Relaxed structures from a DFT study of perovskite CaZrO3; (001) film at +2% biaxial strain

They can include metastable forms, forms that only their symmetry keeps from distorting, and reference structures, such as a clean host or a free molecule. Many lattices were held, and may come from another functional. Learned potentials proposed many of the starting structures, and made any amorphous part.

A crystal, started in the perovskite structure (CaZrO3), relaxed in PBEsol while clamped as a (001) film:
{"group": "P2_1/m", "cell": {"a": 5.568, "b": 8.141, "c": 5.768, "beta": 91.8}, "sites": [["Ca", "2e", 0.0182, 0.75, 0.0509], ["Ca", "2e", 0.4892, 0.75, 0.5501], ["O", "2e", 0.1044, 0.25, 0.5442], ["O", "2e", 0.3945, 0.25, 0.0372], ["O", "4f", 0.1972, 0.5602, 0.7999], ["O", "4f", 0.3015, 0.5546, 0.2992], ["Zr", "2b", 0.5, 0, 0], ["Zr", "2c", 0, 0, 0.5]]}

A crystal, started in the perovskite structure (CaZrO3), relaxed in r2SCAN+rVV10 while clamped as a (001) film:
{"group": "P2_1/m", "cell": {"a": 5.58, "b": 8.159, "c": 5.78, "beta": 91.79}, "sites": [["Ca", "2e", 0.0176, 0.75, 0.051], ["Ca", "2e", 0.4896, 0.75, 0.5503], ["O", "2e", 0.104, 0.25, 0.5439], ["O", "2e", 0.3951, 0.25, 0.037], ["O", "4f", 0.1965, 0.5595, 0.8004], ["O", "4f", 0.3023, 0.5541, 0.2997], ["Zr", "2b", 0.5, 0, 0], ["Zr", "2c", 0, 0, 0.5]]}

A crystal, started in the perovskite structure (CaZrO3), relaxed in LDA while clamped as a (001) film:
{"group": "P2_1/m", "cell": {"a": 5.509, "b": 8.067, "c": 5.721, "beta": 91.81}, "sites": [["Ca", "2e", 0.0196, 0.75, 0.0533], ["Ca", "2e", 0.4881, 0.75, 0.5524], ["O", "2e", 0.1076, 0.25, 0.5462], ["O", "2e", 0.3915, 0.25, 0.0388], ["O", "4f", 0.1963, 0.5625, 0.8005], ["O", "4f", 0.3025, 0.5564, 0.2999], ["Zr", "2b", 0.5, 0, 0], ["Zr", "2c", 0, 0, 0.5]]}
